Relaxed structures from a DFT study of a vacancy of N at the 180° domain wall on (21-30) in wurtzite AlN

They can include metastable forms and reference structures, such as a clean host or a free molecule. Learned potentials proposed many of the starting structures, and made any amorphous part.

The defect with the wall at one place (Al162N161, charge +1), relaxed in r2SCAN+rVV10:
323
Lattice="14.9181 0 0 0 8.2116 0 -0.0002 2.931 27.5021" pbc="T T T"
N 2.644 0.239 0.375
N 7.618 0.239 0.376
N 12.59 0.239 0.376
Al 4.559 0.251 0.381
Al 9.532 0.251 0.382
Al 14.504 0.251 0.381
N 0.157 1.983 0.715
Al 2.072 1.97 0.717
N 5.13 1.983 0.715
Al 7.046 1.97 0.717
N 10.103 1.983 0.716
Al 12.018 1.97 0.718
N 2.64 5.526 1.398
Al 4.561 5.528 1.404
N 7.614 5.526 1.398
Al 9.534 5.528 1.406
N 12.586 5.525 1.399
Al 14.506 5.528 1.405
N 0.171 7.278 1.713
Al 2.058 7.271 1.702
N 5.144 7.278 1.712
Al 7.031 7.272 1.702
N 10.117 7.278 1.714
Al 12.003 7.271 1.703
N 2.654 2.589 2.39
Al 4.545 2.587 2.383
N 7.628 2.589 2.39
Al 9.518 2.587 2.385
N 12.6 2.588 2.392
Al 14.491 2.587 2.384
N 0.169 4.34 2.731
Al 2.06 4.345 2.721
N 5.141 4.341 2.73
Al 7.033 4.345 2.721
N 10.114 4.341 2.732
Al 12.006 4.345 2.723
N 2.65 7.865 3.402
Al 4.547 7.867 3.404
N 7.623 7.865 3.403
Al 9.52 7.867 3.406
N 12.596 7.865 3.405
Al 14.492 7.867 3.405
N 0.164 1.414 3.745
Al 2.062 1.411 3.74
N 5.137 1.414 3.743
Al 7.035 1.411 3.741
N 10.11 1.414 3.745
Al 12.008 1.411 3.743
N 2.651 4.929 4.421
Al 4.548 4.93 4.419
N 7.624 4.93 4.422
Al 9.52 4.93 4.422
N 12.596 4.929 4.424
Al 14.493 4.929 4.421
N 0.164 6.69 4.76
Al 2.064 6.69 4.751
N 5.137 6.69 4.757
Al 7.036 6.69 4.753
N 10.11 6.69 4.761
Al 12.009 6.69 4.755
N 2.651 1.999 5.437
Al 4.549 1.999 5.431
N 7.623 1.999 5.438
Al 9.521 1.999 5.434
N 12.596 1.998 5.44
Al 14.494 1.998 5.433
N 0.165 3.757 5.779
Al 2.063 3.758 5.769
N 5.137 3.757 5.776
Al 7.035 3.758 5.771
N 10.11 3.758 5.78
Al 12.007 3.758 5.772
Al 4.549 7.277 6.446
Al 9.52 7.277 6.449
Al 14.493 7.277 6.448
N 2.65 7.277 6.452
N 7.623 7.277 6.453
N 12.596 7.276 6.457
N 0.164 0.824 6.794
Al 2.062 0.824 6.784
N 5.136 0.825 6.791
Al 7.034 0.825 6.785
N 10.109 0.825 6.794
Al 12.006 0.825 6.787
N 2.65 4.345 7.47
Al 4.548 4.344 7.462
N 7.622 4.345 7.471
Al 9.519 4.345 7.466
N 12.596 4.344 7.474
Al 14.492 4.344 7.463
N 0.164 6.103 7.813
Al 2.063 6.104 7.798
N 5.135 6.104 7.807
Al 7.034 6.104 7.801
N 10.109 6.104 7.812
Al 12.005 6.104 7.803
N 2.649 1.411 8.485
Al 4.548 1.412 8.476
N 7.62 1.412 8.486
Al 9.518 1.412 8.48
N 12.595 1.411 8.489
Al 14.492 1.412 8.477
N 0.164 3.171 8.828
Al 2.063 3.17 8.813
N 5.134 3.171 8.823
Al 7.033 3.171 8.817
N 10.107 3.172 8.828
Al 12.003 3.17 8.817
N 2.647 6.69 9.502
Al 4.548 6.692 9.491
N 7.619 6.69 9.503
Al 9.517 6.691 9.498
N 12.597 6.69 9.509
Al 14.49 6.695 9.491
N 0.163 8.451 9.845
Al 2.063 8.45 9.829
N 5.132 8.45 9.838
Al 7.031 8.45 9.833
N 10.107 8.451 9.843
Al 12.002 8.451 9.834
N 2.648 3.758 10.516
Al 4.548 3.757 10.508
N 7.617 3.758 10.518
Al 9.515 3.758 10.514
N 12.596 3.758 10.52
Al 14.487 3.756 10.505
Al 2.066 5.514 10.84
Al 7.029 5.518 10.85
Al 12 5.514 10.848
N 0.166 5.512 10.867
N 5.127 5.518 10.856
N 10.108 5.518 10.862
N 2.645 9.037 11.532
Al 4.547 9.036 11.524
N 7.617 9.037 11.533
Al 9.514 9.036 11.529
N 12.598 9.038 11.538
Al 14.489 9.037 11.523
N 0.167 2.593 11.877
Al 2.067 2.584 11.857
N 5.127 2.585 11.871
Al 7.029 2.585 11.866
N 10.108 2.585 11.876
Al 11.999 2.586 11.863
N 2.633 6.104 12.55
Al 4.556 6.107 12.543
Al 9.509 6.104 12.549
Al 14.485 6.132 12.516
N 7.611 6.104 12.551
N 12.609 6.1 12.56
N 0.166 7.862 12.894
Al 2.066 7.874 12.883
N 5.126 7.866 12.886
Al 7.027 7.866 12.881
N 10.107 7.862 12.887
Al 11.997 7.871 12.885
Al 14.486 3.136 13.556
N 2.634 3.169 13.563
Al 4.556 3.166 13.561
N 7.611 3.17 13.564
Al 9.508 3.172 13.562
N 12.609 3.18 13.567
Al 2.143 4.928 13.899
N 5.116 4.93 13.905
Al 7.024 4.928 13.9
N 10.106 4.929 13.905
Al 11.992 4.929 13.9
Al 4.548 8.45 14.585
Al 9.511 8.449 14.583
N 2.652 8.456 14.575
N 7.62 8.454 14.576
N 12.602 8.458 14.576
Al 14.485 8.453 14.584
N 0.172 2.005 14.916
Al 2.066 1.994 14.932
N 5.132 1.995 14.917
Al 7.027 1.996 14.924
N 10.112 1.996 14.914
Al 11.996 1.997 14.929
N 2.644 5.515 15.592
Al 4.553 5.524 15.612
N 7.619 5.516 15.593
Al 9.504 5.523 15.605
N 12.613 5.516 15.587
Al 14.471 5.548 15.674
N 0.165 7.271 15.897
Al 2.088 7.275 15.907
N 5.116 7.27 15.912
Al 7.043 7.267 15.905
N 10.098 7.267 15.905
Al 12.008 7.274 15.901
N 2.644 2.596 16.593
Al 4.564 2.609 16.598
N 7.611 2.599 16.591
Al 9.525 2.613 16.591
N 12.593 2.601 16.588
Al 14.5 2.61 16.597
N 0.169 4.34 16.919
Al 2.086 4.325 16.939
N 5.123 4.344 16.934
Al 7.042 4.331 16.931
N 10.103 4.345 16.925
Al 12.008 4.325 16.932
Al 0.265 7.88 17.7
N 2.174 7.863 17.68
Al 5.233 7.876 17.697
N 7.146 7.863 17.68
Al 10.199 7.876 17.691
N 12.12 7.862 17.675
Al 2.75 9.594 18.035
N 4.661 9.608 18.024
Al 7.716 9.595 18.03
N 9.634 9.61 18.018
Al 12.687 9.593 18.03
N 14.607 9.608 18.017
Al 0.262 4.943 18.725
N 2.177 4.938 18.702
Al 5.231 4.942 18.722
N 7.15 4.938 18.702
Al 10.199 4.942 18.716
N 12.124 4.938 18.697
Al 2.763 6.685 19.019
N 4.646 6.691 19.02
Al 7.732 6.685 19.015
N 9.619 6.692 19.016
Al 12.701 6.685 19.014
N 14.591 6.69 19.011
Al 0.272 10.21 19.699
N 2.162 10.212 19.696
Al 5.247 10.211 19.701
N 7.137 10.212 19.697
Al 10.216 10.211 19.696
N 12.108 10.212 19.693
Al 2.759 3.756 20.038
N 4.648 3.753 20.036
Al 7.73 3.758 20.035
N 9.622 3.754 20.033
Al 12.7 3.758 20.032
N 14.593 3.753 20.03
Al 0.269 7.28 20.72
N 2.165 7.277 20.707
Al 5.244 7.28 20.722
N 7.14 7.278 20.708
Al 10.215 7.28 20.719
N 12.113 7.277 20.705
N 9.626 9.038 21.049
N 14.597 9.037 21.047
Al 2.755 9.035 21.058
N 4.652 9.038 21.051
Al 7.728 9.035 21.057
Al 12.698 9.035 21.056
Al 0.268 4.341 21.735
N 2.164 4.341 21.725
Al 5.243 4.341 21.737
N 7.139 4.341 21.726
Al 10.214 4.341 21.734
N 12.111 4.341 21.723
Al 2.753 6.102 22.068
N 4.652 6.101 22.063
Al 7.726 6.102 22.067
N 9.626 6.102 22.062
Al 12.697 6.102 22.066
N 14.597 6.101 22.06
N 2.164 9.622 22.745
N 7.139 9.622 22.745
N 12.111 9.622 22.744
Al 0.266 9.621 22.75
Al 5.24 9.622 22.752
Al 10.212 9.622 22.75
Al 2.755 3.17 23.083
N 4.651 3.17 23.082
Al 7.728 3.171 23.083
N 9.625 3.171 23.081
Al 12.699 3.17 23.082
N 14.596 3.17 23.08
Al 0.267 6.688 23.76
N 2.165 6.686 23.757
Al 5.241 6.688 23.762
N 7.138 6.686 23.757
Al 10.213 6.688 23.761
N 12.111 6.685 23.756
Al 2.755 8.444 24.098
N 4.652 8.446 24.1
Al 7.729 8.444 24.098
N 9.625 8.446 24.099
Al 12.7 8.444 24.098
N 14.597 8.445 24.098
Al 0.269 3.754 24.782
N 2.16 3.759 24.772
Al 5.242 3.755 24.783
N 7.134 3.759 24.773
Al 10.215 3.755 24.782
N 12.107 3.759 24.772
Al 2.757 5.512 25.118
N 4.648 5.511 25.111
Al 7.73 5.513 25.119
N 9.621 5.511 25.111
Al 12.702 5.513 25.118
N 14.593 5.511 25.11
Al 0.272 9.039 25.8
N 2.158 9.033 25.79
Al 5.245 9.039 25.801
N 7.132 9.033 25.79
Al 10.217 9.039 25.801
N 12.104 9.033 25.79
Al 2.741 10.782 26.098
N 4.661 10.785 26.105
Al 7.715 10.783 26.099
N 9.635 10.785 26.105
Al 12.686 10.783 26.098
N 14.607 10.785 26.104
Al 0.257 6.129 26.785
N 2.172 6.117 26.786
Al 5.23 6.13 26.785
N 7.146 6.117 26.787
Al 10.203 6.129 26.785
N 12.118 6.116 26.787
Al 2.743 7.848 27.122
Al 7.717 7.848 27.122
Al 12.688 7.848 27.122
N 4.658 7.86 27.127
N 9.631 7.86 27.128
N 14.603 7.86 27.127
